Relaxed structures from a DFT study of Zn on Al's site at the I1 stacking fault on (0001) in AlN (P63mc)

They can include metastable forms and reference structures, such as a clean host or a free molecule. Learned potentials proposed many of the starting structures, and made any amorphous part.

A guest at one site (Al131N132Zn, charge -1), relaxed in r2SCAN:
264
Lattice="9.3213 -5.3817 0 0 10.7633 0 -1.5536 0.8969 27.4203" pbc="T T T"
N 4.661 -2.69 1.872
N 7.768 -2.69 1.872
N 0 0 1.872
N 3.108 0 1.872
N 6.215 0.001 1.871
N 1.554 2.691 1.872
N 4.661 2.691 1.872
N 7.768 2.691 1.871
N 0 5.382 1.872
N 3.108 5.382 1.871
N 6.215 5.382 1.872
N 1.554 8.073 1.872
Al 7.768 -4.484 2.47
Al 3.108 -1.793 2.47
Al 6.214 -1.793 2.469
Al 1.554 0.897 2.47
Al 4.661 0.897 2.47
Al 7.768 0.897 2.469
Al 0.001 3.588 2.47
Al 3.107 3.588 2.47
Al 6.215 3.588 2.469
Al 1.554 6.279 2.469
Al 4.661 6.279 2.469
Al 0 8.97 2.47
N 7.768 -4.484 4.362
N 3.108 -1.793 4.362
N 6.214 -1.793 4.361
N 1.554 0.897 4.361
N 4.661 0.897 4.362
N 7.768 0.897 4.362
N 0 3.588 4.362
N 3.107 3.588 4.362
N 6.215 3.588 4.361
N 1.554 6.279 4.361
N 4.661 6.279 4.362
N 0 8.97 4.362
Al 4.661 -2.69 4.964
Al 7.767 -2.69 4.963
Al 0.001 0.001 4.965
Al 3.107 0.001 4.965
Al 6.215 0 4.964
Al 1.554 2.691 4.965
Al 4.662 2.692 4.963
Al 7.768 2.691 4.964
Al 0.001 5.383 4.964
Al 3.107 5.383 4.964
Al 6.214 5.382 4.964
Al 1.554 8.072 4.963
N 4.662 -2.691 6.854
N 7.766 -2.689 6.852
N 0 0.001 6.854
N 3.107 0.001 6.854
N 6.215 0 6.854
N 1.554 2.691 6.854
N 4.663 2.692 6.852
N 7.767 2.691 6.854
N 0.001 5.383 6.854
N 3.107 5.383 6.854
N 6.214 5.381 6.854
N 1.554 8.071 6.852
Al 7.768 -4.483 7.458
Al 3.107 -1.794 7.458
Al 6.214 -1.793 7.462
Al 1.554 0.897 7.468
Al 4.661 0.898 7.458
Al 7.768 0.898 7.461
Al -0.001 3.588 7.458
Al 3.108 3.588 7.458
Al 6.215 3.589 7.462
Al 1.554 6.279 7.462
Al 4.661 6.279 7.461
Al 0.001 8.969 7.458
N 7.763 -4.48 9.342
N 4.666 0.902 9.342
N -0.006 3.591 9.342
N 3.114 3.591 9.342
N 0.001 8.963 9.342
N 3.106 8.963 9.342
N 6.212 -1.792 9.354
N 1.554 0.897 9.353
N 7.768 0.898 9.351
N 6.217 3.59 9.354
N 1.554 6.276 9.354
N 4.661 6.279 9.351
Al 4.658 -2.69 9.957
Al 7.769 -2.691 9.954
Al 3.111 -0.002 9.966
Al 6.213 0.003 9.957
Al 1.554 2.696 9.966
Al 4.66 2.691 9.954
Al 7.771 2.692 9.957
Al -0.001 5.379 9.957
Al 3.109 5.379 9.957
Al 6.216 5.385 9.957
Al 1.554 8.075 9.954
Al -0.003 10.762 9.966
N 7.766 -2.689 11.85
N 3.205 -0.056 11.817
N 4.663 2.693 11.85
N 1.554 2.803 11.817
N 1.554 8.071 11.85
N -0.097 10.708 11.817
N 6.23 0 11.852
N 7.76 2.678 11.852
N -0.007 5.395 11.852
N 3.115 5.395 11.852
N 6.2 5.382 11.852
N 4.669 8.06 11.852
Al 3.113 -1.789 12.44
Al 6.214 -1.793 12.439
Al 4.66 0.891 12.44
Al 7.768 0.897 12.445
Al 0.007 3.59 12.44
Al 3.101 3.59 12.44
Al 6.215 3.589 12.439
Al 1.554 6.278 12.439
Al 4.661 6.279 12.445
Al 7.77 6.272 12.439
Al -0.005 8.974 12.44
Zn 1.554 0.897 12.474
N 7.764 -4.481 14.362
N 6.211 -1.792 14.358
N 4.665 0.901 14.362
N 7.768 0.897 14.362
N -0.005 3.59 14.362
N 3.113 3.59 14.362
N 6.218 3.59 14.358
N 1.554 6.275 14.358
N 4.661 6.279 14.362
N 0.002 8.964 14.362
N 3.107 8.964 14.362
N 1.554 0.897 14.518
Al 6.215 -3.586 14.955
Al 1.554 -0.894 14.967
Al 4.655 -0.893 14.952
Al 7.767 -0.897 14.955
Al 0.003 1.793 14.967
Al 3.105 1.793 14.967
Al 6.215 1.796 14.955
Al 1.554 4.478 14.952
Al 4.663 4.484 14.955
Al 7.775 4.489 14.952
Al 0.002 7.175 14.955
Al 3.107 7.175 14.955
N 6.211 -3.586 16.861
N 4.66 -0.896 16.861
N 7.765 -0.894 16.861
N -0.016 1.804 16.88
N 3.124 1.804 16.88
N 6.219 1.796 16.861
N 1.554 4.484 16.861
N 4.665 4.487 16.861
N 7.77 4.486 16.861
N 0 7.172 16.861
N 3.108 7.172 16.861
N 1.554 9.848 16.88
Al 7.765 -4.483 17.445
Al 6.213 -1.793 17.44
Al 1.554 0.897 17.412
Al 4.665 0.898 17.445
Al 7.769 0.897 17.441
Al -0.002 3.591 17.445
Al 3.111 3.591 17.445
Al 6.216 3.589 17.44
Al 1.554 6.277 17.44
Al 4.661 6.279 17.441
Al 0 8.966 17.445
Al 3.109 8.966 17.445
N 3.112 -1.796 19.35
N 6.216 -1.794 19.346
N 1.554 0.897 19.335
N 4.665 0.895 19.35
N 7.769 0.897 19.346
N 0.001 3.592 19.35
N 3.108 3.592 19.35
N 6.214 3.588 19.346
N 1.554 6.28 19.346
N 4.661 6.279 19.346
N 7.765 6.277 19.35
N -0.003 8.967 19.35
Al 6.214 -3.587 19.93
Al 1.554 -0.894 19.919
Al 4.663 -0.897 19.93
Al 7.768 -0.896 19.93
Al 0.003 1.793 19.919
Al 3.106 1.793 19.919
Al 6.216 1.794 19.93
Al 1.554 4.486 19.93
Al 4.662 4.485 19.93
Al 7.767 4.484 19.93
Al 0.001 7.175 19.93
Al 3.108 7.175 19.93
N 6.214 -3.587 21.832
N 1.554 -0.896 21.827
N 4.662 -0.897 21.832
N 7.768 -0.896 21.832
N 0.001 1.794 21.826
N 3.108 1.794 21.827
N 6.216 1.795 21.832
N 1.554 4.486 21.832
N 4.662 4.485 21.832
N 7.768 4.485 21.832
N 0.001 7.175 21.832
N 3.108 7.175 21.832
Al 7.769 -4.484 22.414
Al 3.107 -1.793 22.414
Al 6.215 -1.794 22.418
Al 1.554 0.897 22.412
Al 4.66 0.898 22.414
Al 7.768 0.897 22.417
Al 0.001 3.587 22.414
Al 3.108 3.587 22.414
Al 6.215 3.588 22.418
Al 1.554 6.279 22.418
Al 4.661 6.279 22.417
Al 0.002 8.97 22.414
N 7.769 -4.484 24.316
N 3.107 -1.793 24.315
N 6.215 -1.794 24.317
N 1.554 0.897 24.314
N 4.661 0.898 24.316
N 7.768 0.897 24.317
N 0 3.588 24.316
N 3.108 3.588 24.316
N 6.215 3.588 24.318
N 1.554 6.279 24.318
N 4.661 6.279 24.317
N 0.001 8.97 24.316
Al 6.215 -3.588 24.906
Al 1.554 -0.896 24.905
Al 4.661 -0.896 24.905
Al 7.769 -0.897 24.906
Al 0.001 1.794 24.905
Al 3.107 1.794 24.905
Al 6.214 1.794 24.906
Al 1.554 4.485 24.905
Al 4.661 4.485 24.906
Al 7.769 4.485 24.905
Al 0.001 7.176 24.906
Al 3.108 7.176 24.906
N 6.215 -3.587 26.804
N 1.554 -0.896 26.803
N 4.661 -0.896 26.803
N 7.768 -0.897 26.804
N 0.001 1.794 26.803
N 3.107 1.794 26.803
N 6.215 1.794 26.803
N 1.554 4.485 26.803
N 4.661 4.485 26.804
N 7.768 4.485 26.803
N 0 7.176 26.804
N 3.108 7.176 26.803
Al 3.107 -1.793 27.397
Al 6.215 -1.793 27.397
Al -1.553 0.897 27.397
Al 1.554 0.897 27.397
Al 4.661 0.897 27.397
Al 0.001 3.588 27.397
Al 3.107 3.588 27.397
Al 6.215 3.588 27.397
Al -1.553 6.279 27.397
Al 1.554 6.279 27.397
Al 4.661 6.279 27.397
Al 0.001 8.97 27.397

A guest at one site (Al131N132Zn, charge -1), relaxed in r2SCAN:
264
Lattice="9.3213 -5.3817 0 0 10.7633 0 -1.5536 0.8969 27.4203" pbc="T T T"
N 4.661 -2.691 1.874
N 7.769 -2.691 1.874
N 0.001 0 1.874
N 3.108 0 1.874
N 6.215 0 1.874
N 1.554 2.69 1.874
N 4.661 2.69 1.874
N 7.768 2.691 1.874
N 0.001 5.381 1.874
N 3.108 5.381 1.874
N 6.215 5.381 1.874
N 1.554 8.072 1.874
Al 7.769 -4.485 2.468
Al 3.108 -1.794 2.468
Al 6.215 -1.794 2.468
Al 1.554 0.897 2.468
Al 4.661 0.897 2.468
Al 7.768 0.897 2.468
Al 0.001 3.587 2.468
Al 3.108 3.587 2.468
Al 6.215 3.587 2.468
Al 1.554 6.278 2.468
Al 4.661 6.278 2.468
Al 0.001 8.969 2.468
N 7.768 -4.485 4.364
N 3.108 -1.794 4.364
N 6.215 -1.794 4.363
N 1.554 0.896 4.364
N 4.661 0.896 4.364
N 7.768 0.897 4.364
N 0.001 3.587 4.364
N 3.108 3.587 4.363
N 6.215 3.587 4.363
N 1.554 6.278 4.363
N 4.661 6.278 4.364
N 0.001 8.969 4.363
Al 4.662 -2.691 4.961
Al 7.768 -2.691 4.962
Al 0.001 0 4.962
Al 3.108 0 4.962
Al 6.215 -0.001 4.961
Al 1.554 2.69 4.962
Al 4.661 2.69 4.961
Al 7.769 2.691 4.961
Al 0.001 5.381 4.962
Al 3.108 5.381 4.961
Al 6.215 5.381 4.962
Al 1.554 8.072 4.961
N 4.662 -2.691 6.854
N 7.768 -2.691 6.854
N 0.001 -0.001 6.855
N 3.108 -0.001 6.855
N 6.215 -0.001 6.854
N 1.554 2.69 6.855
N 4.661 2.69 6.854
N 7.769 2.691 6.854
N 0.001 5.382 6.855
N 3.107 5.381 6.854
N 6.215 5.381 6.855
N 1.554 8.072 6.854
Al 7.769 -4.485 7.457
Al 3.108 -1.795 7.456
Al 6.215 -1.795 7.458
Al 1.554 0.897 7.457
Al 4.662 0.897 7.456
Al 7.768 0.897 7.456
Al 0.001 3.587 7.457
Al 3.107 3.587 7.458
Al 6.215 3.586 7.456
Al 1.555 6.279 7.456
Al 4.66 6.278 7.456
Al 0.001 8.969 7.458
N 7.768 -4.486 9.347
N 6.215 -1.795 9.349
N 1.555 0.896 9.347
N 4.664 0.897 9.346
N 7.767 0.898 9.346
N 0.001 3.588 9.347
N 3.108 3.587 9.349
N 6.214 3.585 9.346
N 1.556 6.28 9.346
N 4.659 6.279 9.346
N 0.001 8.969 9.349
N 3.109 8.967 9.346
Al 3.11 -0.002 9.949
Al 0.001 5.384 9.949
Al 6.212 5.38 9.949
Al 4.662 -2.692 9.954
Al 7.77 -2.692 9.957
Al 0.001 0.001 9.957
Al 6.216 -0.001 9.954
Al 1.553 2.69 9.957
Al 4.66 2.689 9.954
Al 7.768 2.692 9.954
Al 3.107 5.381 9.954
Al 1.554 8.073 9.954
N 7.769 -2.692 11.843
N 0.001 0.001 11.843
N 3.119 -0.007 11.83
N 6.219 -0.002 11.846
N 1.553 2.69 11.843
N 4.658 2.687 11.846
N 7.767 2.694 11.846
N 0.001 5.394 11.83
N 3.104 5.38 11.846
N 6.204 5.375 11.83
N 1.555 8.076 11.846
N 4.664 8.069 11.846
Al 3.111 -1.793 12.45
Al 4.662 0.892 12.45
Al 7.772 0.899 12.45
Al 6.211 3.589 12.45
Al 1.551 6.28 12.45
Al 4.661 6.274 12.45
Al 6.221 -1.798 12.452
Al 1.561 0.893 12.457
Al 0.001 3.595 12.457
Al 3.101 3.583 12.452
Al 7.762 6.274 12.457
Al 0.001 8.976 12.452
N 1.655 0.838 14.315
N 0.001 3.704 14.315
N 7.667 6.22 14.315
N 6.215 -1.794 14.358
N 4.678 0.893 14.356
N 7.763 0.913 14.356
N 3.108 3.587 14.358
N 6.203 3.575 14.356
N 1.559 6.294 14.356
N 4.645 6.274 14.356
N 0.001 8.969 14.358
N 3.119 8.957 14.356
Zn 0.001 1.793 14.949
Al 1.563 -0.892 14.953
Al 4.664 -0.899 14.957
Al 7.777 -0.893 14.953
Al 3.107 1.783 14.953
Al 6.215 1.793 14.959
Al 1.545 4.489 14.953
Al 4.659 4.483 14.957
Al 7.76 4.49 14.953
Al 0.001 7.178 14.957
Al 3.108 7.175 14.959
Al 6.215 7.165 14.953
N 4.662 -0.898 16.861
N 7.767 -0.893 16.862
N 3.112 1.792 16.862
N 6.215 1.793 16.863
N 1.555 4.488 16.862
N 4.66 4.484 16.861
N 7.765 4.481 16.862
N 0.001 7.176 16.861
N 3.108 7.175 16.863
N 6.211 7.174 16.862
N 1.557 9.863 16.862
N 0.001 1.794 16.993
Al 7.774 -4.482 17.448
Al 3.107 -1.794 17.443
Al 6.22 -1.797 17.44
Al 1.549 0.9 17.448
Al 4.66 0.896 17.443
Al 7.769 0.896 17.443
Al 0.001 3.581 17.448
Al 3.103 3.585 17.44
Al 6.215 3.588 17.443
Al 1.554 6.277 17.443
Al 4.662 6.278 17.443
Al 0.001 8.974 17.44
N 3.11 -1.796 19.35
N 6.215 -1.795 19.349
N 4.664 0.895 19.35
N 7.768 0.9 19.35
N 3.107 3.587 19.349
N 6.212 3.585 19.349
N 1.555 6.281 19.349
N 4.658 6.277 19.35
N 0.001 8.97 19.349
N 1.569 0.888 19.365
N 0.001 3.604 19.365
N 7.754 6.27 19.365
Al 1.556 -0.899 19.933
Al 4.662 -0.898 19.929
Al 7.768 -0.895 19.933
Al 0.001 1.793 19.902
Al 3.11 1.792 19.933
Al 6.215 1.793 19.93
Al 1.554 4.487 19.933
Al 4.66 4.484 19.929
Al 7.766 4.483 19.933
Al 0.001 7.176 19.929
Al 3.108 7.175 19.93
Al 6.212 7.174 19.933
N 6.212 -3.586 21.838
N 4.661 -0.897 21.835
N 7.765 -0.895 21.838
N 0.001 1.793 21.824
N 3.111 1.795 21.838
N 6.215 1.793 21.836
N 1.557 4.486 21.838
N 4.662 4.485 21.835
N 7.768 4.481 21.838
N 0.001 7.174 21.835
N 3.108 7.175 21.836
N 1.554 9.862 21.838
Al 7.77 -4.484 22.409
Al 3.108 -1.795 22.419
Al 6.214 -1.794 22.419
Al 1.552 0.898 22.409
Al 4.662 0.897 22.419
Al 7.768 0.897 22.419
Al 0.001 3.585 22.409
Al 3.109 3.588 22.419
Al 6.215 3.587 22.419
Al 1.554 6.279 22.419
Al 4.661 6.278 22.419
Al 0.001 8.968 22.419
N 7.769 -4.485 24.317
N 3.108 -1.795 24.322
N 6.214 -1.794 24.322
N 1.554 0.897 24.317
N 4.662 0.896 24.322
N 7.768 0.897 24.322
N 0.001 3.587 24.317
N 3.108 3.588 24.322
N 6.214 3.587 24.322
N 1.554 6.279 24.322
N 4.661 6.278 24.322
N 0.001 8.969 24.322
Al 6.216 -3.589 24.904
Al 1.554 -0.896 24.904
Al 4.661 -0.897 24.907
Al 7.769 -0.898 24.904
Al 0.001 1.793 24.902
Al 3.107 1.793 24.904
Al 6.215 1.793 24.907
Al 1.553 4.484 24.904
Al 4.661 4.484 24.907
Al 7.768 4.485 24.904
Al 0.001 7.175 24.907
Al 3.108 7.175 24.907
N 6.215 -3.588 26.806
N 1.554 -0.897 26.806
N 4.661 -0.897 26.808
N 7.769 -0.897 26.806
N 0.001 1.793 26.805
N 3.107 1.793 26.806
N 6.215 1.793 26.808
N 1.554 4.484 26.806
N 4.661 4.484 26.808
N 7.768 4.485 26.806
N 0.001 7.175 26.808
N 3.108 7.175 26.808
Al 3.107 -1.794 27.396
Al 6.215 -1.795 27.396
Al -1.553 0.897 27.395
Al 1.554 0.897 27.395
Al 4.661 0.897 27.396
Al 0.001 3.587 27.395
Al 3.107 3.587 27.396
Al 6.215 3.588 27.396
Al -1.553 6.278 27.396
Al 1.554 6.278 27.396
Al 4.662 6.278 27.396
Al 0.001 8.969 27.396

A guest at one site (Al131N132Zn, charge -1), relaxed in r2SCAN:
264
Lattice="9.3213 -5.3817 0 0 10.7633 0 -1.5536 0.8969 27.4203" pbc="T T T"
N 4.661 -2.691 1.872
N 7.768 -2.691 1.872
N 0 0 1.872
N 3.107 0 1.872
N 6.215 0 1.871
N 1.554 2.691 1.871
N 4.661 2.691 1.872
N 7.768 2.691 1.872
N 0 5.382 1.872
N 3.107 5.382 1.872
N 6.214 5.381 1.871
N 1.554 8.073 1.871
Al 7.767 -4.485 2.473
Al 3.107 -1.794 2.474
Al 6.214 -1.794 2.474
Al 1.554 0.897 2.475
Al 4.661 0.896 2.473
Al 7.767 0.897 2.474
Al 0 3.587 2.474
Al 3.107 3.587 2.474
Al 6.215 3.588 2.474
Al 1.554 6.279 2.473
Al 4.661 6.279 2.474
Al 0 8.969 2.474
N 6.213 -1.793 4.364
N 1.554 0.897 4.363
N 4.663 0.896 4.362
N 7.766 0.897 4.364
N 0 3.588 4.363
N 3.107 3.588 4.363
N 6.215 3.589 4.364
N 1.554 6.281 4.362
N 4.662 6.279 4.364
N 7.766 6.278 4.362
N 0 8.968 4.364
N 3.107 8.968 4.364
Al 4.661 -2.691 4.971
Al 7.767 -2.692 4.968
Al -0.001 0 4.968
Al 3.108 0 4.968
Al 6.214 0 4.972
Al 1.554 2.691 4.976
Al 4.661 2.69 4.968
Al 7.768 2.691 4.971
Al 0.001 5.383 4.968
Al 3.107 5.383 4.968
Al 6.214 5.381 4.972
Al 1.554 8.073 4.972
N 4.661 -2.691 6.86
N 7.762 -2.695 6.851
N 3.114 -0.003 6.851
N 6.217 -0.001 6.864
N 1.554 2.691 6.859
N 4.667 2.686 6.851
N 7.768 2.691 6.86
N 0.001 5.389 6.851
N 3.106 5.389 6.851
N 6.212 5.38 6.864
N 1.554 8.075 6.864
N -0.007 10.761 6.851
Al 7.77 -4.484 7.464
Al 3.108 -1.791 7.467
Al 6.216 -1.797 7.467
Al 1.554 0.893 7.473
Al 4.659 0.898 7.464
Al 7.771 0.896 7.467
Al -0.003 3.59 7.473
Al 3.111 3.59 7.473
Al 6.212 3.585 7.467
Al 1.554 6.276 7.464
Al 4.658 6.278 7.467
Al -0.001 8.972 7.467
N 1.554 0.783 9.321
N -0.099 3.645 9.321
N 3.206 3.645 9.321
N 7.767 -4.485 9.36
N 6.199 -1.793 9.361
N 4.661 0.897 9.36
N 7.759 0.91 9.361
N 6.23 3.589 9.361
N 1.554 6.279 9.36
N 4.67 6.292 9.361
N -0.007 8.955 9.361
N 3.114 8.955 9.361
Al 7.77 -2.682 9.948
Al 0.009 -0.003 9.948
Al 3.098 -0.003 9.948
Al 6.213 0 9.948
Al 4.659 2.7 9.948
Al -0.007 5.375 9.948
Al 3.114 5.375 9.948
Al 6.215 5.382 9.948
Al 1.554 8.071 9.948
Al 4.661 -2.691 9.955
Zn 1.554 2.691 9.97
Al 7.768 2.691 9.955
N 4.661 -2.691 11.859
N 7.764 -2.689 11.857
N 3.108 -0.004 11.857
N 6.213 0.001 11.853
N 4.664 2.692 11.857
N 7.768 2.691 11.859
N -0.003 5.384 11.857
N 3.11 5.384 11.857
N 6.216 5.382 11.853
N 1.554 8.071 11.853
N 0 10.76 11.857
N 1.554 2.691 11.991
Al 7.772 -4.482 12.434
Al 3.106 -1.794 12.438
Al 6.215 -1.793 12.438
Al 1.554 0.903 12.448
Al 4.656 0.899 12.434
Al 7.768 0.896 12.438
Al 0.006 3.584 12.448
Al 3.102 3.584 12.448
Al 6.213 3.589 12.438
Al 1.554 6.273 12.434
Al 4.661 6.277 12.438
Al 0.001 8.97 12.438
N 7.769 -4.484 14.357
N 6.211 -1.791 14.359
N 1.554 0.883 14.38
N 4.659 0.898 14.357
N 7.764 0.898 14.359
N -0.012 3.594 14.38
N 3.119 3.595 14.38
N 6.217 3.59 14.359
N 1.554 6.277 14.357
N 4.664 6.28 14.359
N 0.001 8.965 14.359
N 3.106 8.965 14.359
Al 6.217 -3.586 14.951
Al 4.658 -0.896 14.951
Al 7.763 -0.894 14.958
Al 0.003 1.795 14.953
Al 3.104 1.795 14.953
Al 6.212 1.796 14.951
Al 1.554 4.481 14.953
Al 4.666 4.487 14.958
Al 7.771 4.486 14.951
Al -0.001 7.172 14.951
Al 3.108 7.172 14.951
Al 1.554 9.86 14.958
N 6.215 -3.587 16.856
N 4.659 -0.897 16.856
N 7.763 -0.894 16.862
N -0.001 1.793 16.86
N 3.108 1.793 16.86
N 6.213 1.795 16.856
N 1.554 4.486 16.86
N 4.665 4.487 16.862
N 7.769 4.485 16.856
N -0.001 7.174 16.856
N 3.108 7.174 16.856
N 1.554 9.861 16.862
Al 7.768 -4.485 17.438
Al 6.212 -1.793 17.44
Al 1.554 0.895 17.436
Al 4.66 0.897 17.438
Al 7.766 0.898 17.44
Al -0.001 3.588 17.436
Al 3.108 3.588 17.436
Al 6.216 3.588 17.44
Al 1.554 6.278 17.438
Al 4.662 6.28 17.44
Al 0 8.967 17.44
Al 3.108 8.967 17.44
N 7.767 -4.485 19.341
N 3.108 -1.795 19.342
N 6.213 -1.794 19.342
N 1.554 0.896 19.34
N 4.661 0.896 19.341
N 7.768 0.898 19.342
N -0.001 3.588 19.34
N 3.108 3.588 19.34
N 6.215 3.587 19.342
N 1.554 6.279 19.342
N 4.661 6.279 19.342
N -0.001 8.969 19.342
Al 6.214 -3.588 19.928
Al 1.554 -0.897 19.926
Al 4.661 -0.897 19.928
Al 7.768 -0.897 19.926
Al 0 1.794 19.925
Al 3.107 1.794 19.925
Al 6.214 1.794 19.928
Al 1.554 4.484 19.925
Al 4.661 4.485 19.926
Al 7.768 4.485 19.928
Al 0 7.175 19.928
Al 3.107 7.175 19.928
N 6.214 -3.588 21.827
N 1.554 -0.897 21.826
N 4.661 -0.897 21.827
N 7.768 -0.897 21.826
N 0 1.794 21.826
N 3.107 1.794 21.826
N 6.214 1.794 21.827
N 1.554 4.485 21.826
N 4.661 4.485 21.826
N 7.768 4.485 21.827
N 0 7.175 21.827
N 3.107 7.175 21.827
Al 7.768 -4.485 22.416
Al 3.107 -1.794 22.416
Al 6.214 -1.794 22.416
Al 1.554 0.897 22.415
Al 4.66 0.897 22.416
Al 7.768 0.897 22.416
Al 0 3.588 22.415
Al 3.107 3.588 22.415
Al 6.214 3.588 22.416
Al 1.554 6.278 22.416
Al 4.661 6.278 22.416
Al 0 8.969 22.416
N 7.768 -4.485 24.314
N 3.107 -1.794 24.314
N 6.214 -1.794 24.314
N 1.554 0.897 24.313
N 4.661 0.897 24.314
N 7.768 0.897 24.314
N 0 3.588 24.313
N 3.107 3.588 24.313
N 6.214 3.588 24.314
N 1.554 6.278 24.314
N 4.661 6.278 24.314
N 0 8.969 24.314
Al 6.214 -3.588 24.907
Al 1.554 -0.897 24.907
Al 4.661 -0.897 24.907
Al 7.768 -0.897 24.907
Al 0 1.794 24.907
Al 3.107 1.794 24.907
Al 6.214 1.794 24.907
Al 1.554 4.484 24.907
Al 4.661 4.484 24.907
Al 7.768 4.485 24.907
Al 0 7.175 24.907
Al 3.107 7.175 24.907
N 6.214 -3.588 26.802
N 1.554 -0.897 26.802
N 4.661 -0.897 26.802
N 7.768 -0.897 26.802
N 0 1.794 26.802
N 3.107 1.794 26.802
N 6.214 1.794 26.802
N 1.554 4.485 26.802
N 4.661 4.484 26.802
N 7.768 4.485 26.802
N 0 7.175 26.802
N 3.107 7.176 26.802
Al 7.768 -4.485 27.4
Al 3.107 -1.794 27.4
Al 6.214 -1.794 27.4
Al 1.554 0.897 27.4
Al 4.661 0.897 27.399
Al 7.768 0.897 27.4
Al 0 3.588 27.4
Al 3.107 3.588 27.4
Al 6.214 3.588 27.4
Al 1.554 6.278 27.4
Al 4.661 6.278 27.399
Al 0 8.97 27.399
